Relaxed structures from a DFT study of interstitial O near the interface of SiO2 on Si(001) under 1.5% biaxial compression

They can include metastable forms and reference structures, such as a clean host or a free molecule. Learned potentials proposed many of the starting structures, and made any amorphous part.

A periodic cell (H6O70Si133, charge -2), relaxed in r2SCAN:
209
Lattice="10.7253 0 0 0 10.7253 0 0.5164 0.1638 30.357" pbc="T T T"
O 2.726 8.13 0.177
O 8.167 2.735 0.268
Si 4.384 4.069 0.559
Si 1.602 7.024 0.609
Si 3.79 9.303 0.641
Si 1.297 1.335 0.741
Si 7.311 7.315 0.721
Si 7.102 1.603 0.821
Si 9.287 3.787 0.833
Si 9 8.999 0.755
Si 2.776 5.331 1.808
Si 5.464 8.159 1.892
Si 8.175 5.502 1.983
Si 0.071 8.112 2.017
Si 2.734 0.076 2.085
Si 5.576 2.804 2.116
Si 8.17 10.725 2.117
Si 10.735 2.607 2.197
Si 4.143 6.7 3.236
Si 1.465 4.051 3.33
Si 4.151 1.416 3.386
Si 9.547 6.719 3.425
Si 6.719 9.445 3.416
Si 1.389 9.452 3.43
Si 6.874 4.165 3.45
Si 9.463 1.278 3.567
Si 2.797 8.042 4.669
Si 8.125 8.074 4.736
Si 5.439 0.063 4.806
Si 2.79 2.733 4.75
Si 8.144 2.731 4.813
Si 0.151 5.367 4.773
Si 5.447 5.446 4.758
Si 0.104 10.713 4.899
Si 4.13 4.071 6.131
Si 1.486 6.73 6.12
Si 6.803 6.752 6.148
Si 4.097 9.387 6.114
Si 1.466 1.381 6.164
Si 6.794 1.391 6.174
Si 9.527 4.033 6.161
Si 9.446 9.371 6.187
Si 5.453 2.726 7.525
Si 2.799 5.394 7.524
Si 8.153 5.376 7.498
Si 10.832 8.033 7.505
Si 5.453 8.083 7.519
Si 2.78 10.73 7.513
Si 8.131 10.752 7.539
Si 10.841 2.689 7.551
Si 9.486 1.347 8.925
Si 4.118 1.361 8.873
Si 1.468 4.031 8.898
Si 6.823 4.039 8.897
Si 4.138 6.726 8.914
Si 9.505 6.69 8.881
Si 1.429 9.387 8.886
Si 6.781 9.419 8.907
Si 8.14 8.033 10.219
Si 2.804 2.687 10.273
Si 8.14 2.691 10.297
Si 10.838 5.343 10.259
Si 5.488 5.369 10.276
Si 2.773 8.063 10.276
Si 10.827 10.712 10.283
Si 5.44 10.776 10.266
Si 1.468 1.331 11.635
Si 1.46 6.662 11.633
Si 6.841 6.703 11.643
Si 9.453 9.349 11.613
Si 4.105 9.439 11.637
Si 6.755 1.374 11.674
Si 4.163 4.014 11.658
Si 9.513 4.018 11.662
Si 5.477 8.086 12.937
Si 10.864 2.656 13.004
Si 2.841 5.354 13.025
Si 8.174 5.354 13.043
Si 10.766 7.949 12.953
Si 8.069 10.671 12.956
Si 5.452 2.713 13.128
Si 2.783 10.752 13.069
Si 9.431 1.28 14.246
Si 4.204 6.768 14.342
Si 1.384 9.281 14.255
Si 1.522 3.97 14.381
Si 6.761 9.357 14.404
Si 4.113 1.35 14.53
Si 6.845 4.078 14.485
Si 9.497 6.667 14.465
Si 10.711 10.559 15.563
Si 8.204 2.612 15.717
Si 10.904 5.286 15.745
Si 2.754 8.043 15.651
Si 5.674 5.657 15.796
Si 8.122 8.039 15.791
Si 5.449 10.677 15.847
Si 2.981 2.886 15.919
O 1.067 0.812 16.311
Si 9.939 3.557 16.955
Si 4.152 4.523 17.02
Si 1.747 6.457 17.026
Si 7.096 1.081 17.104
Si 3.898 9.429 17.107
Si 9.257 9.566 17.086
O 2.308 2.549 17.434
Si 6.8 6.99 17.412
Si 0.798 1.934 17.456
O 2.962 5.511 17.566
O 8.2 10.706 17.607
H 2.982 10.378 17.794
O 4.903 3.913 18.315
H 9.591 3.939 18.329
O 1.094 7.119 18.35
O 6.547 1.862 18.413
O 9.822 8.823 18.424
Si 5.275 8.34 18.619
O 10.981 1.189 18.774
O 7.458 4.28 18.982
O 9.447 6.246 19.047
Si 6.176 3.287 19.076
Si 10.469 7.507 19.134
Si 7.871 5.842 19.237
O 5.852 9.647 19.423
O 4.768 7.261 19.747
Si 10.712 1.168 20.383
O 5.738 3.076 20.588
O 10.886 7.887 20.636
O 9.153 1.128 20.791
O 7.575 6.122 20.794
O 4.457 0.787 20.902
O 0.651 2.521 20.927
Si 5.478 10.25 20.916
O 0.672 10.519 20.906
O 3.192 3.015 21.258
O 6.85 0.18 21.404
Si 4.522 7.482 21.363
Si 4.614 2.3 21.459
O 4.63 9.067 21.611
Si 10.705 9.204 21.569
O 3.014 7.003 21.675
O 9.111 9.434 21.695
O 1.426 4.854 21.836
Si 8.371 0.142 21.873
Si 1.718 3.249 21.884
O 5.545 6.607 22.244
Si 7.014 5.932 22.317
Si 2.312 5.935 22.656
O 6.865 4.375 22.756
O 5.122 2.398 22.989
O 0.682 8.996 22.986
O 8.63 0.731 23.336
O 1.532 2.598 23.347
O 8.072 6.553 23.346
O 3.46 5.084 23.406
O 6.613 9.144 23.443
Si 6.155 3.36 23.807
O 1.457 6.659 23.801
H 1.936 3.005 24.12
Si 0.73 8.023 24.271
O 7.184 2.454 24.63
Si 8.035 1.079 24.805
Si 8.55 6.938 24.846
O 9.999 7.626 24.763
O 5.351 4.238 24.906
Si 3.935 5.001 24.948
Si 6.637 9.155 24.993
O 1.512 8.775 25.439
O 7.206 10.633 25.505
O 2.782 4.088 25.644
O 4.037 6.445 25.615
O 7.584 7.934 25.618
O 9.339 1.444 25.699
O 8.69 5.553 25.711
O 5.236 8.792 25.809
H 2.942 10.63 26.36
O 0.811 2.646 26.513
Si 4.543 7.619 26.643
Si 2.227 9.413 26.744
Si 10.036 2.173 26.931
Si 2.096 3.49 26.975
Si 8.873 5.084 27.239
O 9.218 3.506 27.345
O 3.224 8.277 27.342
O 3.138 2.513 27.712
O 5.245 4.108 27.707
O 5.358 6.79 27.787
O 1.096 9.796 27.846
O 10.098 5.935 27.919
O 5.465 1.394 27.97
O 1.715 4.706 27.973
O 7.543 5.335 28.109
O 10.165 1.15 28.182
Si 4.634 2.712 28.3
O 6.783 9.637 28.287
Si 5.959 5.421 28.361
Si 0.6 5.464 28.855
Si 10.902 10.615 28.876
Si 6.06 10.849 28.879
O 1.321 6.691 29.625
O 9.854 9.595 29.569
H 7.612 7.192 29.65
O 4.7 10.412 29.767
O 4.494 3.016 29.904
O 6.957 1.012 29.958
O 10.742 4.433 29.955
O 5.694 5.336 29.986
O 1.055 0.433 30.127
H 2.424 2.533 30.261

A periodic cell (H6O70Si133, charge -2), relaxed in r2SCAN:
209
Lattice="10.7253 0 0 0 10.7253 0 0.5164 0.1638 30.357" pbc="T T T"
O 8.138 2.69 0.245
O 2.745 8.083 0.166
Si 4.363 3.995 0.648
Si 1.594 7.002 0.599
Si 3.874 9.208 0.571
Si 1.252 1.343 0.69
Si 7.316 7.298 0.742
Si 7.101 1.53 0.78
Si 9.26 3.761 0.779
Si 8.991 9.003 0.75
Si 2.76 5.314 1.825
Si 2.78 0.075 1.941
Si 5.471 8.112 1.94
Si 8.176 5.472 1.962
Si 0.078 8.112 1.992
Si 5.586 2.718 2.128
Si 8.163 10.701 2.136
Si 10.719 2.611 2.173
Si 1.445 4.04 3.331
Si 4.134 6.667 3.256
Si 4.136 1.365 3.373
Si 6.879 4.131 3.43
Si 9.548 6.711 3.398
Si 6.712 9.431 3.437
Si 1.435 9.464 3.352
Si 9.466 1.277 3.555
Si 2.785 2.712 4.73
Si 2.798 8.047 4.652
Si 8.133 8.058 4.73
Si 5.426 0.044 4.817
Si 8.152 2.724 4.812
Si 0.144 5.368 4.767
Si 5.454 5.411 4.752
Si 0.138 10.706 4.85
Si 4.129 4.049 6.12
Si 1.484 6.735 6.105
Si 6.806 6.735 6.139
Si 4.091 9.373 6.121
Si 1.466 1.372 6.154
Si 6.792 1.388 6.165
Si 9.527 4.034 6.16
Si 9.471 9.37 6.154
Si 5.456 2.722 7.523
Si 10.847 2.689 7.542
Si 2.803 5.393 7.505
Si 8.156 5.374 7.499
Si 10.838 8.037 7.497
Si 5.458 8.071 7.513
Si 2.78 10.729 7.512
Si 8.147 10.749 7.515
Si 9.488 1.35 8.914
Si 4.12 1.362 8.87
Si 1.472 4.037 8.888
Si 6.823 4.042 8.895
Si 4.139 6.722 8.908
Si 9.509 6.697 8.876
Si 1.43 9.39 8.885
Si 6.793 9.42 8.89
Si 8.147 8.042 10.216
Si 2.811 2.698 10.268
Si 8.145 2.697 10.292
Si 5.493 5.376 10.275
Si 10.845 5.353 10.253
Si 2.778 8.067 10.271
Si 10.83 10.722 10.278
Si 5.452 10.779 10.256
Si 1.472 1.345 11.629
Si 1.462 6.675 11.634
Si 6.844 6.717 11.64
Si 4.113 9.447 11.629
Si 9.457 9.363 11.612
Si 6.758 1.385 11.67
Si 4.166 4.027 11.658
Si 9.517 4.032 11.655
Si 5.483 8.101 12.939
Si 10.872 2.675 12.998
Si 2.85 5.374 13.024
Si 8.18 5.372 13.04
Si 10.771 7.97 12.957
Si 8.073 10.685 12.955
Si 5.46 2.731 13.127
Si 2.792 10.767 13.062
Si 9.436 1.302 14.237
Si 1.397 9.301 14.258
Si 1.528 3.994 14.375
Si 4.211 6.789 14.35
Si 6.764 9.376 14.408
Si 4.119 1.369 14.526
Si 6.848 4.107 14.487
Si 9.493 6.694 14.468
Si 10.715 10.586 15.555
Si 8.215 2.641 15.708
Si 10.915 5.321 15.736
Si 2.769 8.071 15.665
Si 5.685 5.691 15.811
Si 8.111 8.058 15.806
Si 2.994 2.916 15.911
Si 5.457 10.705 15.85
O 1.063 0.846 16.306
Si 9.944 3.601 16.943
Si 4.165 4.547 17.025
Si 1.756 6.482 17.034
Si 7.109 1.116 17.1
Si 3.906 9.468 17.123
Si 9.262 9.592 17.077
Si 0.801 1.98 17.439
O 2.317 2.579 17.422
Si 6.792 7.026 17.454
O 2.969 5.53 17.569
O 8.208 10.735 17.6
H 2.976 10.427 17.776
O 4.92 3.939 18.319
H 9.595 3.988 18.314
O 6.574 1.898 18.413
O 1.098 7.141 18.354
O 9.838 8.858 18.411
Si 5.267 8.396 18.67
O 10.978 1.259 18.765
O 7.478 4.32 18.985
Si 6.201 3.324 19.082
O 9.454 6.296 19.077
Si 10.481 7.553 19.145
Si 7.879 5.882 19.28
O 5.867 9.712 19.458
O 4.719 7.377 19.826
Si 10.734 1.269 20.376
O 5.77 3.095 20.591
O 10.919 7.979 20.626
O 9.162 1.24 20.78
O 7.553 6.164 20.815
O 4.496 0.832 20.927
O 0.669 2.629 20.902
Si 5.519 10.308 20.95
O 0.687 10.622 20.902
O 3.213 3.072 21.238
Si 4.629 2.359 21.473
Si 4.551 7.55 21.465
O 6.88 0.14 21.573
Si 10.747 9.291 21.571
O 9.15 9.533 21.691
O 1.49 4.968 21.792
O 3.02 7.171 21.81
O 4.817 9.118 21.773
Si 8.444 0.251 21.881
Si 1.744 3.361 21.86
O 5.569 6.643 22.295
Si 7.072 5.993 22.394
Si 2.259 6.063 22.715
O 6.86 4.413 22.755
O 5.112 2.461 23.005
O 0.739 9.093 22.973
O 1.539 2.72 23.323
O 8.672 0.797 23.359
O 8.125 6.603 23.377
O 3.405 5.23 23.491
Si 6.156 3.428 23.82
O 1.274 6.712 23.797
H 1.953 3.115 24.099
Si 0.574 8.111 24.262
O 7.174 2.5 24.63
O 6.978 8.329 24.633
O 9.801 7.92 24.658
Si 8.018 1.126 24.817
O 5.333 4.29 24.92
Si 3.93 5.064 25.005
Si 8.271 7.352 24.982
O 1.43 8.78 25.444
O 7.132 10.692 25.42
O 9.3 1.472 25.746
O 2.789 4.107 25.67
O 8.47 5.787 25.699
O 4.057 6.467 25.757
Si 6.939 9.173 26.158
O 5.31 8.777 26.428
H 2.921 10.544 26.439
O 0.754 2.715 26.52
O 8.151 8.126 26.578
Si 2.096 9.381 26.774
Si 9.961 2.296 26.936
Si 4.411 7.571 26.908
Si 2.044 3.544 26.978
O 9.144 3.656 27.24
Si 8.768 5.262 27.169
O 2.999 8.195 27.438
O 3.053 2.554 27.758
O 5.221 4.084 27.796
O 0.948 9.869 27.821
O 6.983 9.994 27.773
O 10.039 6.016 27.905
O 5.342 1.392 28.027
O 1.674 4.779 27.952
O 5.117 6.718 28.113
O 10.089 1.292 28.227
O 7.479 5.403 28.155
Si 4.537 2.727 28.361
Si 5.922 5.384 28.492
Si 6.125 10.87 28.734
Si 0.525 5.504 28.819
Si 10.779 10.695 28.859
O 9.718 9.687 29.568
O 4.988 10.015 29.578
O 1.256 6.689 29.653
H 7.564 7.233 29.666
O 7.029 0.873 29.895
O 10.678 4.422 29.889
O 4.421 2.97 29.976
O 0.966 0.425 30.134
O 5.772 5.21 30.124
H 2.291 2.55 30.164

A periodic cell (H6O70Si133, charge -2), relaxed in r2SCAN:
209
Lattice="10.7253 0 0 0 10.7253 0 0.5164 0.1638 30.357" pbc="T T T"
O 8.181 2.669 0.249
O 2.79 8.064 0.163
Si 4.342 3.958 0.601
Si 1.66 6.969 0.635
Si 3.913 9.169 0.635
Si 1.255 1.25 0.697
Si 7.156 1.496 0.788
Si 7.313 7.235 0.798
Si 9.015 8.896 0.781
Si 9.282 3.711 0.896
Si 2.785 5.272 1.842
Si 2.799 0.042 1.966
Si 8.17 5.423 2.023
Si 0.103 8.046 2.015
Si 5.485 8.072 1.995
Si 5.576 2.674 2.074
Si 8.195 10.649 2.12
Si 10.754 2.533 2.212
Si 1.448 4.016 3.344
Si 4.126 6.636 3.287
Si 4.139 1.358 3.377
Si 6.836 4.085 3.431
Si 9.546 6.684 3.432
Si 1.429 9.436 3.366
Si 6.725 9.427 3.45
Si 9.46 1.229 3.575
Si 2.788 2.706 4.742
Si 2.784 8.028 4.669
Si 8.135 8.057 4.744
Si 5.427 0.042 4.82
Si 8.132 2.697 4.806
Si 0.141 5.344 4.784
Si 5.438 5.385 4.769
Si 0.131 10.677 4.87
Si 1.444 1.378 6.149
Si 4.102 4.051 6.144
Si 1.458 6.733 6.122
Si 6.782 6.742 6.125
Si 4.072 9.38 6.115
Si 6.77 1.392 6.18
Si 9.494 4.028 6.153
Si 9.452 9.37 6.181
Si 5.435 2.734 7.536
Si 10.818 2.699 7.534
Si 2.776 5.405 7.522
Si 8.123 5.392 7.476
Si 10.813 8.041 7.515
Si 5.436 8.083 7.502
Si 2.755 10.741 7.5
Si 8.124 10.763 7.529
Si 4.073 1.384 8.863
Si 9.453 1.386 8.918
Si 1.421 4.062 8.888
Si 6.786 4.091 8.886
Si 9.449 6.717 8.868
Si 4.106 6.76 8.906
Si 1.399 9.423 8.881
Si 6.748 9.444 8.887
Si 5.397 0.081 10.244
Si 10.779 5.386 10.24
Si 8.097 8.074 10.213
Si 2.763 2.728 10.259
Si 8.109 2.762 10.275
Si 5.454 5.426 10.275
Si 2.748 8.114 10.266
Si 10.799 10.763 10.272
Si 1.425 1.392 11.636
Si 6.688 1.468 11.606
Si 4.098 4.084 11.634
Si 1.387 6.735 11.585
Si 9.405 9.422 11.586
Si 4.06 9.5 11.647
Si 9.464 4.086 11.672
Si 6.778 6.784 11.654
Si 10.73 8.043 12.926
Si 7.999 10.779 12.867
Si 10.825 2.725 13.005
Si 2.747 5.433 12.967
Si 8.123 5.447 13.044
Si 5.412 8.168 12.975
Si 2.741 0.106 13.086
Si 5.398 2.793 13.087
Si 9.346 1.355 14.195
Si 4.071 6.824 14.309
Si 1.321 9.371 14.272
Si 1.47 4.068 14.379
Si 6.75 4.176 14.448
Si 9.442 6.808 14.439
Si 6.721 9.528 14.362
Si 4.065 1.476 14.531
Si 10.616 10.666 15.55
Si 8.156 2.739 15.65
Si 10.834 5.404 15.714
Si 5.584 5.775 15.725
Si 2.686 8.132 15.672
Si 8.052 8.206 15.715
Si 5.43 0.119 15.847
Si 2.956 3.033 15.945
O 0.925 1.039 16.201
Si 9.812 3.734 16.961
Si 7.073 1.298 17.127
Si 4.123 4.679 17.083
Si 1.642 6.553 17.059
Si 3.933 9.506 17.052
Si 9.162 9.7 17.098
Si 6.882 6.951 17.215
Si 0.701 2.093 17.416
O 2.224 2.669 17.423
O 8.161 0.172 17.623
O 2.864 5.61 17.589
H 2.997 10.423 17.774
H 9.281 4.194 18.259
O 6.671 2.215 18.418
O 4.865 4.119 18.421
O 0.849 7.101 18.363
Si 5.362 8.324 18.452
O 9.723 8.966 18.451
O 10.977 1.232 18.716
Si 6.139 3.528 19.223
Si 10.344 7.677 19.226
O 5.902 9.694 19.257
O 7.278 4.652 19.458
O 9.238 6.532 19.482
O 4.514 7.421 19.521
Si 7.845 6.03 20.166
Si 10.791 1.374 20.314
O 6.769 7.207 20.3
O 10.98 8.19 20.631
O 0.712 2.783 20.708
O 5.635 3.023 20.666
O 9.237 1.377 20.775
Si 5.672 10.147 20.8
O 4.54 0.591 20.965
O 0.766 10.809 21.017
Si 5.112 7.307 21.097
O 6.98 0.187 21.352
Si 4.633 2.105 21.534
O 3.165 2.733 21.518
O 1.79 5.014 21.524
Si 10.834 9.451 21.619
O 8.231 5.591 21.703
O 3.499 7.098 21.689
O 5.33 8.85 21.679
Si 8.473 0.398 21.816
Si 1.73 3.414 21.783
O 9.251 9.707 21.854
O 5.659 6.142 22.185
Si 2.609 6.06 22.461
Si 7.056 5.671 22.808
O 5.218 2.135 23.056
O 0.772 9.156 23.058
O 1.129 3.021 23.239
O 8.501 1.035 23.307
O 6.91 4.19 23.446
O 3.485 5.052 23.408
O 1.58 6.732 23.537
H 1.492 3.438 24.025
O 7.461 6.717 23.995
Si 5.983 3.072 24.121
Si 0.735 7.952 24.127
O 9.951 7.468 24.428
Si 8.001 1.002 24.828
Si 3.775 4.888 24.957
O 6.897 2.144 25.082
O 4.934 3.791 25.121
Si 8.596 6.945 25.1
O 7.341 10.291 25.189
O 1.33 8.488 25.529
O 2.429 4.263 25.632
O 4.146 6.292 25.658
O 9.266 1.295 25.798
O 8.826 5.509 25.836
O 5.517 8.533 26.073
O 8.082 8.01 26.23
H 2.822 10.426 26.198
Si 6.978 9.194 26.31
O 0.758 2.531 26.581
Si 4.547 7.417 26.735
Si 2.135 9.234 26.703
Si 9.993 2.06 27.003
Si 2.017 3.454 26.957
O 3.229 8.173 27.291
O 9.187 3.4 27.432
Si 8.936 5 27.352
O 3.211 2.514 27.489
O 5.396 4.012 27.762
O 6.968 9.922 27.771
O 1.107 9.694 27.877
O 5.389 1.318 28.026
O 10.165 5.841 28.009
O 5.322 6.675 27.958
O 1.739 4.54 28.117
O 10.131 1.014 28.231
O 7.603 5.336 28.19
Si 4.602 2.7 28.276
Si 6.026 5.321 28.48
Si 6.152 10.85 28.808
Si 10.874 10.471 28.912
Si 0.658 5.383 28.957
O 9.789 9.446 29.546
O 1.405 6.637 29.631
O 5.076 9.952 29.62
H 7.538 7.197 29.72
O 7.165 0.838 29.834
O 4.361 2.986 29.863
H 2.243 2.385 30.059
O 10.768 4.399 30.063
O 5.757 5.195 30.082
O 0.976 0.255 30.204

A periodic cell (H6O70Si133), relaxed in r2SCAN:
209
Lattice="10.7253 0 0 0 10.7253 0 0.5164 0.1638 30.357" pbc="T T T"
O 8.195 2.674 0.248
O 2.779 8.062 0.151
Si 4.33 4.016 0.646
Si 1.631 6.985 0.624
Si 3.891 9.178 0.63
Si 1.264 1.272 0.724
Si 7.148 1.531 0.801
Si 7.327 7.245 0.787
Si 9.002 8.937 0.78
Si 9.316 3.718 0.853
Si 2.764 5.303 1.868
Si 2.806 0.046 1.981
Si 8.212 5.434 1.998
Si 0.1 8.08 2.008
Si 5.49 8.08 1.976
Si 5.595 2.722 2.092
Si 8.185 10.671 2.133
Si 0.041 2.561 2.22
Si 4.149 6.646 3.289
Si 4.168 1.364 3.375
Si 1.464 4.019 3.368
Si 6.89 4.101 3.436
Si 9.574 6.689 3.425
Si 1.449 9.435 3.376
Si 6.735 9.417 3.452
Si 9.483 1.235 3.574
Si 2.817 2.698 4.748
Si 2.813 8.028 4.675
Si 8.158 8.046 4.743
Si 5.45 0.04 4.822
Si 8.167 2.696 4.815
Si 0.162 5.349 4.795
Si 5.477 5.388 4.765
Si 0.157 10.678 4.872
Si 4.152 4.037 6.138
Si 1.502 6.72 6.127
Si 6.825 6.724 6.141
Si 4.109 9.369 6.123
Si 1.485 1.359 6.158
Si 6.812 1.375 6.179
Si 9.536 4.014 6.167
Si 9.489 9.351 6.175
Si 0.14 2.677 7.543
Si 5.481 2.714 7.535
Si 2.826 5.384 7.518
Si 8.171 5.365 7.5
Si 0.133 8.025 7.514
Si 5.477 8.065 7.509
Si 2.798 10.72 7.515
Si 8.168 10.741 7.526
Si 9.508 1.346 8.92
Si 4.135 1.355 8.868
Si 1.487 4.028 8.887
Si 6.84 4.045 8.902
Si 4.159 6.724 8.91
Si 9.523 6.684 8.876
Si 1.449 9.389 8.891
Si 6.808 9.412 8.888
Si 10.861 5.346 10.249
Si 8.165 8.038 10.206
Si 5.465 10.773 10.247
Si 2.828 2.694 10.263
Si 8.169 2.706 10.288
Si 5.509 5.383 10.28
Si 2.8 8.07 10.272
Si 10.853 10.725 10.283
Si 1.494 1.352 11.634
Si 6.768 1.396 11.641
Si 4.173 4.033 11.649
Si 1.475 6.675 11.619
Si 6.864 6.728 11.638
Si 9.473 9.36 11.597
Si 4.127 9.456 11.631
Si 9.541 4.033 11.661
Si 10.791 7.971 12.94
Si 5.505 8.118 12.934
Si 8.088 10.704 12.912
Si 10.902 2.685 13.008
Si 2.847 5.372 13.014
Si 8.205 5.387 13.031
Si 5.471 2.734 13.102
Si 2.812 10.779 13.067
Si 9.454 1.294 14.206
Si 1.407 9.306 14.244
Si 4.213 6.791 14.31
Si 1.541 4.011 14.406
Si 6.871 4.097 14.446
Si 6.779 9.435 14.377
Si 4.132 1.401 14.525
Si 9.523 6.704 14.459
Si 10.734 10.598 15.543
Si 2.787 8.075 15.633
Si 8.247 2.646 15.665
Si 5.671 5.657 15.742
Si 8.163 8.139 15.734
Si 10.923 5.339 15.775
Si 5.494 10.767 15.846
Si 3.01 2.928 15.943
O 1.08 0.899 16.245
Si 9.938 3.597 16.957
Si 1.787 6.515 17.038
Si 7.15 1.181 17.107
Si 4.184 4.565 17.052
Si 3.918 9.512 17.053
Si 9.282 9.638 17.09
Si 6.783 7.074 17.262
Si 0.812 1.973 17.432
O 2.323 2.578 17.454
O 2.992 5.557 17.586
O 8.226 10.778 17.623
H 2.989 10.436 17.757
H 9.47 3.931 18.311
O 6.689 2.033 18.419
O 4.953 4.017 18.376
O 1.159 7.222 18.358
O 9.834 8.884 18.435
Si 5.262 8.4 18.556
O 11.018 1.149 18.726
Si 7.91 6.043 19.033
O 9.525 6.28 18.997
Si 6.234 3.41 19.135
Si 10.512 7.572 19.117
O 7.448 4.494 19.208
O 5.893 9.661 19.422
O 4.598 7.386 19.67
Si 10.759 1.181 20.321
O 7.405 6.944 20.35
O 5.788 3.065 20.633
O 10.894 7.939 20.643
O 9.182 1.151 20.73
O 0.678 2.55 20.843
Si 5.564 10.207 20.919
O 0.711 10.565 20.941
O 4.548 0.739 20.957
O 3.227 2.946 21.291
Si 4.506 7.468 21.292
Si 4.665 2.271 21.477
O 8.058 6.261 21.496
Si 10.772 9.237 21.599
O 6.91 10.75 21.599
O 1.506 4.871 21.722
O 2.994 7.109 21.737
O 4.899 8.977 21.741
Si 1.733 3.259 21.824
O 9.193 9.507 21.838
Si 8.469 0.224 21.862
O 5.468 6.417 22.054
Si 2.292 5.956 22.62
Si 6.888 5.977 22.646
O 5.168 2.372 23.017
O 6.918 4.406 23.024
O 0.758 8.989 23.021
O 8.653 0.887 23.321
O 1.446 2.661 23.296
O 3.44 5.128 23.411
O 1.338 6.574 23.763
Si 6.108 3.327 23.927
O 7.244 6.837 23.971
H 1.843 3.066 24.074
Si 0.56 7.913 24.206
O 9.73 7.551 24.367
Si 8.017 1.081 24.787
O 7.105 2.409 24.791
O 5.218 4.149 24.997
Si 3.84 4.972 24.959
Si 8.393 7.052 25.089
O 7.133 10.505 25.197
O 2.641 4.091 25.606
O 4.007 6.414 25.647
O 1.119 8.49 25.592
O 9.222 1.302 25.837
O 8.649 5.634 25.835
O 5.37 8.668 26.065
H 2.665 10.438 26.061
O 7.921 8.166 26.167
Si 6.824 9.353 26.292
O 0.704 2.613 26.515
Si 4.433 7.527 26.74
Si 1.997 9.293 26.688
Si 1.987 3.479 26.946
Si 9.954 2.138 26.998
Si 8.814 5.07 27.339
O 3.104 8.259 27.292
O 9.121 3.481 27.353
O 3.053 2.509 27.669
O 5.157 4.108 27.761
O 6.884 10.019 27.768
O 1.645 4.707 27.93
O 5.234 6.765 27.929
O 1.029 9.814 27.87
O 5.337 1.411 28.044
O 10.024 5.907 28.04
O 7.455 5.327 28.156
O 10.115 1.151 28.27
Si 4.493 2.748 28.35
Si 5.883 5.385 28.463
Si 6.085 0.206 28.83
Si 0.584 5.433 28.903
Si 10.822 10.577 28.937
O 1.344 6.65 29.635
O 9.738 9.541 29.552
O 5.014 10.011 29.621
H 7.564 7.185 29.709
O 7.113 0.887 29.857
O 4.364 3.007 29.946
O 10.784 4.353 29.974
H 2.26 2.409 30.098
O 5.659 5.274 30.071
O 0.946 0.308 30.231
